Relaxed structures from a DFT study of a vacancy of Si next to interstitial F in SiGe (F-43m)

They can include metastable forms and reference structures, such as a clean host or a free molecule. Learned potentials proposed many of the starting structures, and made any amorphous part.

A periodic cell (FGe108Si107, charge -1, net moment 2 μB), relaxed in HSE06:
216
Lattice="-0.0001 0 -16.6403 16.6402 0 0.0001 0 -16.6402 0" pbc="T T T"
Ge 11.087 -16.637 -16.638
Ge 13.796 -13.798 -16.618
Ge 11.069 -11.066 -16.635
Ge 5.54 -0.004 -16.637
Ge 16.383 -16.422 -16.443
Si 1.44 -4.074 -15.355
Si 6.931 -15.26 -15.259
Si 4.156 -12.492 -15.264
Si 9.695 -12.471 -15.252
Si 1.388 -9.702 -15.256
Si 6.925 -9.702 -15.257
Si 12.478 -9.694 -15.254
Si 4.155 -6.917 -15.261
Si 9.703 -6.929 -15.256
Si 15.267 -6.921 -15.262
Si 6.924 -4.158 -15.259
Si 12.487 -4.157 -15.261
Si 4.116 -1.432 -15.332
Si 9.702 -1.387 -15.253
Si 1.401 -15.217 -15.218
Si 12.454 -15.24 -15.241
Si 15.244 -12.461 -15.245
Si 15.175 -1.39 -15.175
Ge 5.545 -13.872 -13.872
Ge 11.075 -13.855 -13.855
Ge 2.772 -11.098 -13.875
Ge 8.309 -11.087 -13.865
Ge 13.861 -11.078 -13.857
Ge 0.002 -8.313 -13.869
Ge 5.536 -8.312 -13.873
Ge 11.09 -8.312 -13.866
Ge 2.755 -5.504 -13.909
Ge 8.314 -5.542 -13.872
Ge 13.873 -5.543 -13.872
Ge 0.023 -2.776 -13.893
Ge 5.524 -2.759 -13.894
Ge 11.094 -2.773 -13.871
Ge 2.785 -0.028 -13.892
Ge 8.316 0.001 -13.865
Ge 13.813 -16.621 -13.816
Ge 16.629 -13.845 -13.847
Si 4.154 -15.266 -12.495
Si 9.695 -15.252 -12.471
Si 15.246 -15.246 -12.465
Si 1.384 -12.469 -12.47
Si 6.925 -12.481 -12.481
Si 12.476 -12.474 -12.475
Si 4.157 -9.707 -12.487
Si 9.704 -9.703 -12.481
Si 15.255 -9.695 -12.476
Si 1.393 -6.913 -12.5
Si 6.929 -6.932 -12.486
Si 12.482 -6.926 -12.483
Si 4.156 -4.155 -12.499
Si 9.705 -4.16 -12.485
Si 15.268 -4.153 -12.496
Si 1.385 -1.383 -12.489
Si 6.922 -1.391 -12.492
Si 12.45 -1.387 -12.451
Ge 11.076 -16.635 -11.073
Ge 2.772 -13.875 -11.101
Ge 8.309 -13.865 -11.087
Ge 13.862 -13.859 -11.081
Ge 5.54 -11.094 -11.094
Ge 11.089 -11.089 -11.089
Ge 16.637 -11.087 -11.087
Ge 2.769 -8.315 -11.106
Ge 8.317 -8.317 -11.095
Ge 13.866 -8.312 -11.09
Ge 0.003 -5.543 -11.1
Ge 5.541 -5.543 -11.105
Ge 11.095 -5.542 -11.095
Ge 2.773 -2.772 -11.101
Ge 8.316 -2.771 -11.102
Ge 13.875 -2.772 -11.099
Ge 0.001 -0.001 -11.093
Ge 5.543 -0.002 -11.098
Si 1.388 -15.256 -9.704
Si 6.924 -15.257 -9.703
Si 12.48 -15.254 -9.696
Si 4.156 -12.487 -9.709
Si 9.704 -12.48 -9.704
Si 15.255 -12.477 -9.697
Si 1.39 -9.708 -9.709
Si 6.932 -9.708 -9.709
Si 12.48 -9.704 -9.704
Si 4.16 -6.935 -9.716
Si 9.708 -6.932 -9.709
Si 15.258 -6.927 -9.706
Si 1.389 -4.159 -9.71
Si 6.933 -4.161 -9.716
Si 12.488 -4.158 -9.71
Si 4.158 -1.388 -9.709
Si 9.698 -1.39 -9.701
Si 15.257 -1.387 -9.704
Ge 0.002 -13.87 -8.313
Ge 5.536 -13.873 -8.313
Ge 11.091 -13.866 -8.314
Ge 2.77 -11.105 -8.317
Ge 8.316 -11.095 -8.318
Ge 13.866 -11.09 -8.314
Ge 0.001 -8.326 -8.328
Ge 5.545 -8.323 -8.324
Ge 11.094 -8.317 -8.318
Ge 2.777 -5.551 -8.327
Ge 8.321 -5.546 -8.324
Ge 13.873 -5.54 -8.315
Ge 0.006 -2.772 -8.316
Ge 5.55 -2.777 -8.327
Ge 11.1 -2.772 -8.322
Ge 2.772 -0.005 -8.314
Ge 8.316 -0.002 -8.319
Ge 13.873 -0.001 -8.312
Si 4.153 -15.261 -6.918
Si 9.703 -15.256 -6.931
Si 15.266 -15.263 -6.92
Si 1.392 -12.498 -6.916
Si 6.929 -12.485 -6.933
Si 12.482 -12.482 -6.928
Si 4.16 -9.715 -6.936
Si 9.708 -9.708 -6.933
Si 15.257 -9.706 -6.93
Si 1.391 -6.946 -6.947
Si 6.935 -6.937 -6.938
Si 12.485 -6.931 -6.933
Si 4.165 -4.165 -6.941
Si 9.714 -4.161 -6.938
Si 15.261 -4.155 -6.924
Si 1.392 -1.393 -6.921
Si 6.936 -1.391 -6.937
Si 12.487 -1.389 -6.928
Ge 2.777 -8.326 -5.552
Ge 0.013 -5.559 -5.559
Ge 5.552 -5.551 -5.551
Ge 8.327 -2.777 -5.553
Ge 2.755 -13.905 -5.506
Ge 8.314 -13.871 -5.544
Ge 13.873 -13.872 -5.544
Ge 0.002 -11.098 -5.545
Ge 5.541 -11.104 -5.544
Ge 11.095 -11.095 -5.544
Ge 8.321 -8.323 -5.547
Ge 13.872 -8.315 -5.543
Ge 11.101 -5.544 -5.545
Ge 2.793 -2.781 -5.547
Ge 13.884 -2.761 -5.528
Ge 0.014 -0.004 -5.523
Ge 5.549 -0.014 -5.547
Ge 11.095 -0.001 -5.547
Si 6.926 -15.259 -4.158
Si 12.487 -15.261 -4.157
Si 4.155 -12.497 -4.154
Si 9.705 -12.484 -4.161
Si 15.265 -12.492 -4.154
Si 1.388 -9.708 -4.16
Si 6.933 -9.715 -4.162
Si 12.486 -9.708 -4.161
Si 4.165 -6.94 -4.165
Si 9.714 -6.936 -4.162
Si 15.26 -6.925 -4.157
Si 1.406 -4.182 -4.178
Si 6.946 -4.167 -4.167
Si 12.491 -4.156 -4.156
Si 4.169 -1.39 -4.151
Si 9.707 -1.387 -4.16
Si 1.427 -15.344 -4.079
Si 15.3 -1.405 -4.124
Ge 0.015 -13.887 -2.77
Ge 5.53 -13.888 -2.762
Ge 11.092 -13.869 -2.774
Ge 2.772 -11.099 -2.772
Ge 8.317 -11.099 -2.772
Ge 13.873 -11.095 -2.773
Ge 0.006 -8.315 -2.773
Ge 5.55 -8.325 -2.777
Ge 11.098 -8.321 -2.773
Ge 8.327 -5.552 -2.777
Ge 2.798 -5.546 -2.777
Ge 13.881 -5.532 -2.764
Ge 0.091 -2.784 -2.771
Ge 5.556 -2.794 -2.786
Ge 11.096 -2.772 -2.773
Ge 8.316 -0.004 -2.773
Ge 13.876 -0.008 -2.768
Ge 2.731 -0.194 -2.662
Si 4.133 -15.317 -1.416
Si 9.702 -15.253 -1.388
Si 15.153 -15.152 -1.384
Si 1.384 -12.485 -1.383
Si 6.925 -12.488 -1.39
Si 12.439 -12.44 -1.39
Si 4.158 -9.707 -1.388
Si 9.693 -9.695 -1.39
Si 15.256 -9.702 -1.388
Si 1.392 -6.92 -1.393
Si 6.932 -6.932 -1.391
Si 12.485 -6.929 -1.39
Si 9.707 -4.159 -1.387
Si 4.156 -4.142 -1.377
Si 15.296 -4.136 -1.403
Si 6.924 -1.391 -1.392
Si 12.478 -1.382 -1.382
F 0.572 -0.839 -0.98
Ge 2.686 -2.629 -0.24
Ge 2.783 -13.886 -0.024
Ge 8.316 -13.865 0.001
Ge 0 -11.09 0
Ge 5.543 -11.096 -0.003
Ge 2.772 -8.313 -0.005
Ge 8.313 -8.314 -0.002
Ge 13.872 -8.312 0
Ge 0.017 -5.524 0.001
Ge 5.545 -5.543 -0.015
Ge 11.095 -5.546 -0.002
Ge 8.315 -2.772 -0.004
Ge 13.876 -2.771 -0.012

A periodic cell (FGe108Si107, charge +1), relaxed in HSE06:
216
Lattice="-0.0001 0 -16.6403 16.6402 0 0.0001 0 -16.6402 0" pbc="T T T"
Ge 0 -11.096 -16.638
Ge 2.768 -8.318 -16.638
Ge 13.866 -8.32 -16.635
Ge 11.085 -5.547 -16.633
Si 1.39 -15.256 -15.255
Si 12.479 -15.251 -15.259
Si 6.926 -15.248 -15.264
Si 4.154 -12.481 -15.253
Si 9.704 -12.477 -15.258
Si 15.251 -12.48 -15.255
Si 6.924 -9.704 -15.252
Si 12.477 -9.705 -15.254
Si 4.154 -6.932 -15.251
Si 1.387 -4.159 -15.254
Si 6.926 -4.157 -15.255
Si 12.49 -4.158 -15.263
Si 4.156 -1.385 -15.257
Si 9.697 -1.382 -15.266
Si 15.264 -1.386 -15.259
Si 1.386 -9.707 -15.249
Si 9.694 -6.93 -15.249
Si 15.257 -6.933 -15.25
Ge 8.315 -16.631 -13.877
Ge 13.874 -16.634 -13.879
Ge 0.004 -13.862 -13.872
Ge 5.543 -13.872 -13.863
Ge 11.094 -13.861 -13.873
Ge 2.775 -11.077 -13.85
Ge 8.317 -11.09 -13.872
Ge 13.867 -11.09 -13.868
Ge 0.006 -8.316 -13.859
Ge 5.54 -8.314 -13.862
Ge 11.089 -8.317 -13.87
Ge 2.772 -5.541 -13.863
Ge 8.307 -5.542 -13.862
Ge 13.873 -5.544 -13.867
Ge 0.005 -2.771 -13.865
Ge 5.542 -2.769 -13.868
Ge 11.101 -2.765 -13.894
Ge 2.774 -0.003 -13.863
Si 4.162 -15.268 -12.466
Si 9.703 -15.244 -12.49
Si 15.256 -15.247 -12.488
Si 1.39 -12.479 -12.478
Si 6.926 -12.471 -12.486
Si 12.479 -12.475 -12.483
Si 9.702 -9.703 -12.484
Si 15.257 -9.705 -12.48
Si 1.389 -6.92 -12.466
Si 6.918 -6.929 -12.469
Si 12.484 -6.933 -12.488
Si 4.157 -4.153 -12.477
Si 9.731 -4.16 -12.51
Si 15.257 -4.152 -12.476
Si 1.387 -1.386 -12.472
Si 6.934 -1.382 -12.49
Si 12.479 -1.378 -12.501
Si 4.153 -9.667 -12.445
Ge 11.105 -16.623 -11.111
Ge 16.634 -16.637 -11.098
Ge 2.774 -13.872 -11.091
Ge 8.315 -13.857 -11.104
Ge 13.874 -13.856 -11.1
Ge 0.01 -11.084 -11.093
Ge 5.539 -11.086 -11.095
Ge 11.09 -11.089 -11.098
Ge 8.315 -8.316 -11.096
Ge 13.866 -8.321 -11.099
Ge -0.001 -5.546 -11.079
Ge 5.533 -5.534 -11.077
Ge 11.1 -5.545 -11.105
Ge 2.762 -2.787 -11.081
Ge 13.854 -2.767 -11.11
Ge 8.369 -2.749 -11.141
Ge 5.551 -0.026 -11.068
Ge 2.778 -8.247 -11.027
Si 7.018 -4.172 -9.782
Si 1.387 -15.262 -9.708
Si 6.934 -15.244 -9.712
Si 12.479 -15.234 -9.716
Si 4.156 -12.477 -9.709
Si 9.697 -12.468 -9.712
Si 15.264 -12.475 -9.708
Si 1.391 -9.688 -9.699
Si 6.919 -9.694 -9.712
Si 12.484 -9.71 -9.711
Si 9.723 -6.942 -9.721
Si 15.244 -6.93 -9.706
Si 12.48 -4.157 -9.717
Si 1.368 -4.14 -9.671
Si 4.143 -1.425 -9.669
Si 9.729 -1.371 -9.723
Si 15.221 -1.368 -9.726
Si 4.132 -6.799 -9.581
Ge 5.77 -2.697 -8.398
Ge 8.369 -16.593 -8.345
Ge 13.854 -16.625 -8.327
Ge 0.005 -13.869 -8.323
Ge 5.542 -13.866 -8.325
Ge 11.101 -13.841 -8.329
Ge 2.77 -11.09 -8.322
Ge 8.304 -11.085 -8.324
Ge 13.877 -11.088 -8.324
Ge 5.519 -8.307 -8.326
Ge 11.099 -8.325 -8.326
Ge 16.632 -8.312 -8.323
Ge 8.36 -5.536 -8.339
Ge 13.856 -5.545 -8.323
Ge 11.104 -2.762 -8.332
Ge 16.587 -2.753 -8.34
Ge 2.761 -0.013 -8.307
Ge 2.722 -5.382 -8.122
F 5.175 -3.94 -7.157
Si 6.97 -6.952 -6.991
Si 1.369 -1.424 -6.953
Si 4.157 -15.258 -6.941
Si 15.257 -15.258 -6.942
Si 9.73 -15.225 -6.934
Si 1.387 -12.48 -6.935
Si 6.926 -12.479 -6.937
Si 12.49 -12.471 -6.937
Si 4.153 -9.704 -6.931
Si 9.708 -9.711 -6.946
Si 15.254 -9.702 -6.928
Si 1.35 -6.914 -6.906
Si 12.478 -6.938 -6.936
Si 9.731 -4.154 -6.94
Si 15.237 -4.16 -6.934
Si 12.48 -1.377 -6.937
Si 7.018 -1.313 -6.922
Ge 2.723 -2.974 -5.714
Ge 2.772 -13.871 -5.553
Ge 8.307 -13.873 -5.552
Ge 5.538 -11.096 -5.55
Ge 2.744 -8.328 -5.561
Ge 8.36 -2.755 -5.558
Ge 5.532 -0.018 -5.559
Ge 11.1 -16.629 -5.549
Ge 13.873 -13.868 -5.55
Ge -0.001 -11.096 -5.549
Ge 11.085 -11.101 -5.547
Ge 8.332 -8.328 -5.535
Ge 13.849 -8.333 -5.545
Ge 16.578 -5.57 -5.523
Ge 11.101 -5.547 -5.547
Ge 13.856 -2.771 -5.549
Ge -0.001 -0.015 -5.548
Ge 5.721 -5.68 -5.414
Si 4.132 -1.514 -4.295
Si 1.389 -15.269 -4.174
Si 6.918 -15.265 -4.165
Si 12.484 -15.247 -4.161
Si 4.154 -12.483 -4.163
Si 9.694 -12.486 -4.164
Si 15.257 -12.484 -4.161
Si 1.376 -9.71 -4.154
Si 6.926 -9.71 -4.168
Si 12.469 -9.719 -4.159
Si 4.101 -6.928 -4.166
Si 9.716 -6.932 -4.162
Si 1.35 -4.187 -4.18
Si 12.478 -4.158 -4.156
Si 9.723 -1.373 -4.152
Si 15.244 -1.388 -4.164
Si 15.213 -6.953 -4.141
Si 6.969 -4.103 -4.142
Ge 8.315 -16.638 -2.778
Ge 13.866 -16.636 -2.773
Ge 0.006 -13.875 -2.778
Ge 5.54 -13.873 -2.78
Ge 11.089 -13.864 -2.777
Ge 2.768 -11.096 -2.776
Ge 8.313 -11.095 -2.774
Ge 13.866 -11.099 -2.774
Ge 5.555 -8.311 -2.783
Ge 11.092 -8.326 -2.768
Ge 16.628 -8.324 -2.77
Ge 8.332 -5.559 -2.766
Ge 2.744 -5.533 -2.766
Ge 13.849 -5.549 -2.761
Ge 5.519 -2.768 -2.787
Ge 11.099 -2.768 -2.769
Ge 16.632 -2.771 -2.782
Ge 2.778 -0.067 -2.847
Si 4.153 -15.289 -1.427
Si 9.702 -15.251 -1.391
Si 15.257 -15.254 -1.389
Si 1.386 -12.485 -1.387
Si 6.924 -12.482 -1.39
Si 12.477 -12.481 -1.389
Si 4.148 -9.702 -1.392
Si 9.699 -9.707 -1.387
Si 15.249 -9.712 -1.382
Si 1.376 -6.94 -1.384
Si 6.926 -6.926 -1.384
Si 12.469 -6.935 -1.375
Si 4.153 -4.163 -1.39
Si 15.254 -4.166 -1.392
Si 9.708 -4.148 -1.383
Si 1.391 -1.395 -1.406
Si 6.919 -1.382 -1.4
Si 12.484 -1.383 -1.384
Ge 11.09 -16.636 -0.005
Ge 2.775 -13.884 -0.017
Ge 8.317 -13.862 -0.005
Ge 13.867 -13.866 -0.004
Ge 5.543 -11.091 -0.003
Ge 11.092 -11.092 -0.002
Ge 8.313 -8.32 0.001
Ge -0.001 -5.545 0.002
Ge 5.538 -5.544 0.002
Ge 2.77 -2.772 -0.004
Ge 8.304 -2.77 -0.009
Ge 13.877 -2.77 -0.006
Ge 0.01 -0.001 -0.01
Ge 5.539 0.001 -0.008

A periodic cell (FGe108Si107, charge -1, net moment 2 μB), relaxed in HSE06:
216
Lattice="-0.0001 0 -16.6403 16.6402 0 0.0001 0 -16.6402 0" pbc="T T T"
Ge 0 -11.097 -16.637
Ge 5.543 -11.101 -16.633
Ge 2.768 -8.325 -16.634
Ge 13.864 -8.32 -16.637
Ge 16.635 -5.55 -16.635
Ge 11.086 -5.546 -16.638
Si 1.388 -15.261 -15.253
Si 12.481 -15.254 -15.257
Si 6.929 -15.25 -15.265
Si 4.154 -12.483 -15.251
Si 9.704 -12.478 -15.257
Si 15.253 -12.482 -15.252
Si 6.927 -9.703 -15.254
Si 12.477 -9.706 -15.252
Si 4.156 -6.933 -15.252
Si 9.698 -6.933 -15.252
Si 1.387 -4.161 -15.253
Si 6.928 -4.161 -15.258
Si 12.49 -4.163 -15.264
Si 4.156 -1.389 -15.258
Si 9.705 -1.387 -15.266
Si 15.26 -1.39 -15.258
Si 1.384 -9.709 -15.245
Si 15.252 -6.935 -15.245
Ge 8.323 -16.631 -13.881
Ge 13.876 -16.638 -13.874
Ge 0.004 -13.867 -13.867
Ge 5.548 -13.862 -13.872
Ge 11.096 -13.862 -13.872
Ge 2.775 -11.089 -13.855
Ge 8.319 -11.087 -13.87
Ge 13.868 -11.091 -13.866
Ge 0.004 -8.317 -13.856
Ge 5.542 -8.317 -13.862
Ge 11.09 -8.317 -13.866
Ge 2.772 -5.546 -13.861
Ge 8.311 -5.546 -13.864
Ge 13.868 -5.545 -13.861
Ge 0.001 -2.776 -13.864
Ge 5.544 -2.774 -13.869
Ge 11.113 -2.768 -13.892
Ge 2.772 -0.008 -13.861
Si 15.26 -15.254 -12.48
Si 4.16 -15.244 -12.49
Si 9.708 -15.248 -12.486
Si 1.388 -12.482 -12.474
Si 6.929 -12.469 -12.484
Si 12.481 -12.477 -12.48
Si 4.152 -9.687 -12.461
Si 9.702 -9.701 -12.478
Si 15.256 -9.706 -12.475
Si 1.389 -6.928 -12.463
Si 6.918 -6.927 -12.467
Si 12.48 -6.934 -12.477
Si 4.16 -4.156 -12.474
Si 9.741 -4.162 -12.517
Si 15.26 -4.164 -12.471
Si 1.389 -1.398 -12.467
Si 6.94 -1.379 -12.498
Si 12.489 -1.385 -12.49
Ge 8.382 -2.753 -11.156
Ge 5.555 -16.622 -11.113
Ge 11.11 -16.628 -11.106
Ge 2.772 -13.873 -11.085
Ge 8.323 -13.853 -11.103
Ge 13.876 -13.86 -11.096
Ge 0.009 -11.086 -11.087
Ge 5.542 -11.086 -11.091
Ge 11.094 -11.087 -11.094
Ge 2.79 -8.277 -11.052
Ge 8.311 -8.317 -11.089
Ge 13.87 -8.317 -11.089
Ge 0.016 -5.535 -11.07
Ge 5.526 -5.546 -11.071
Ge 11.092 -5.547 -11.091
Ge 2.76 -2.799 -11.072
Ge 13.868 -2.773 -11.096
Ge -0.001 -0.005 -11.089
Si 7.024 -4.16 -9.8
Si 1.389 -15.268 -9.696
Si 6.939 -15.237 -9.715
Si 12.489 -15.244 -9.708
Si 4.156 -12.476 -9.705
Si 9.705 -12.469 -9.707
Si 15.261 -12.476 -9.704
Si 1.39 -9.69 -9.7
Si 6.918 -9.694 -9.698
Si 12.482 -9.704 -9.705
Si 9.698 -6.931 -9.7
Si 15.259 -6.932 -9.701
Si 12.483 -4.161 -9.708
Si 4.143 -1.354 -9.74
Si 9.73 -1.374 -9.72
Si 15.252 -1.392 -9.702
Si 4.111 -6.847 -9.609
Si 1.417 -4.196 -9.637
Ge 5.804 -2.569 -8.528
Ge 8.38 -16.581 -8.341
Ge 13.868 -16.638 -8.321
Ge 0.001 -13.871 -8.318
Ge 5.543 -13.865 -8.32
Ge 11.111 -13.843 -8.326
Ge 2.772 -11.087 -8.315
Ge 8.312 -11.085 -8.32
Ge 13.87 -11.09 -8.318
Ge 5.529 -8.296 -8.319
Ge 11.09 -8.32 -8.319
Ge 16.637 -8.318 -8.306
Ge 8.309 -5.543 -8.311
Ge 13.868 -5.546 -8.316
Ge 0.003 -2.773 -8.32
Ge 11.098 -2.771 -8.323
Ge 2.759 -0.023 -8.294
Ge 2.832 -5.415 -8.103
F 4.989 -3.702 -7.414
Si 4.16 -15.261 -6.937
Si 15.261 -15.263 -6.93
Si 9.74 -15.219 -6.932
Si 1.387 -12.481 -6.932
Si 6.928 -12.477 -6.933
Si 12.489 -12.471 -6.93
Si 4.152 -9.694 -6.927
Si 9.699 -9.702 -6.931
Si 15.25 -9.708 -6.93
Si 1.381 -6.92 -6.936
Si 6.888 -6.904 -6.917
Si 12.477 -6.934 -6.933
Si 9.707 -4.155 -6.939
Si 15.26 -4.165 -6.929
Si 1.419 -1.459 -6.895
Si 12.483 -1.386 -6.933
Si 7.02 -1.297 -6.933
Ge 2.838 -2.998 -5.684
Ge 8.303 -8.304 -5.558
Ge 8.309 -2.783 -5.551
Ge 0.017 -0.024 -5.56
Ge 2.772 -13.874 -5.548
Ge 8.31 -13.871 -5.548
Ge 13.868 -13.874 -5.549
Ge 5.538 -11.089 -5.548
Ge 11.085 -11.096 -5.548
Ge 16.635 -11.099 -5.543
Ge 2.749 -8.32 -5.541
Ge 13.858 -8.326 -5.543
Ge 5.46 -5.555 -5.537
Ge 16.628 -5.563 -5.529
Ge 11.089 -5.546 -5.548
Ge 13.869 -2.778 -5.548
Ge 5.524 -0.024 -5.547
Ge 11.091 -0.003 -5.546
Si 1.389 -15.272 -4.166
Si 6.918 -15.268 -4.167
Si 12.48 -15.258 -4.16
Si 4.156 -12.483 -4.161
Si 9.697 -12.483 -4.161
Si 15.252 -12.489 -4.159
Si 1.379 -9.714 -4.155
Si 6.924 -9.698 -4.164
Si 12.471 -9.711 -4.159
Si 9.694 -6.93 -4.164
Si 15.238 -6.94 -4.153
Si 1.383 -4.156 -4.176
Si 6.889 -4.177 -4.188
Si 12.478 -4.161 -4.16
Si 4.109 -1.486 -4.247
Si 9.698 -1.394 -4.163
Si 15.26 -1.393 -4.162
Si 4.137 -6.954 -4.139
Ge 0.004 -13.878 -2.777
Ge 5.542 -13.873 -2.777
Ge 11.09 -13.868 -2.777
Ge 2.768 -11.1 -2.769
Ge 8.312 -11.089 -2.779
Ge 13.864 -11.097 -2.774
Ge 5.532 -8.333 -2.761
Ge 11.084 -8.318 -2.776
Ge 16.632 -8.324 -2.769
Ge 2.748 -5.552 -2.774
Ge 13.858 -5.55 -2.768
Ge 8.303 -5.537 -2.789
Ge 5.528 -2.774 -2.797
Ge 11.09 -2.775 -2.774
Ge 16.638 -2.788 -2.776
Ge 2.79 -0.042 -2.817
Ge 8.311 -0.005 -2.777
Ge 13.87 -0.005 -2.778
Si 4.152 -15.274 -1.407
Si 9.702 -15.256 -1.393
Si 15.256 -15.259 -1.388
Si 1.384 -12.489 -1.384
Si 6.927 -12.48 -1.392
Si 12.477 -12.482 -1.388
Si 4.154 -9.721 -1.373
Si 9.699 -9.705 -1.389
Si 15.249 -9.711 -1.383
Si 1.379 -6.938 -1.38
Si 6.924 -6.93 -1.396
Si 12.471 -6.935 -1.383
Si 4.152 -4.167 -1.4
Si 9.699 -4.163 -1.391
Si 15.251 -4.164 -1.386
Si 1.39 -1.394 -1.403
Si 6.917 -1.396 -1.4
Si 12.482 -1.389 -1.39
Ge 2.775 -13.88 -0.005
Ge 8.319 -13.864 -0.008
Ge 13.868 -13.869 -0.003
Ge 11.091 -11.091 -0.003
Ge 8.312 -8.315 -0.005
Ge 5.538 -5.546 -0.005
Ge 2.772 -2.778 -0.007
Ge 8.312 -2.774 -0.009
Ge 13.871 -2.776 -0.004
Ge 0.009 -0.006 -0.008
Ge 5.542 -0.003 -0.008
Ge 11.094 0.001 -0.007
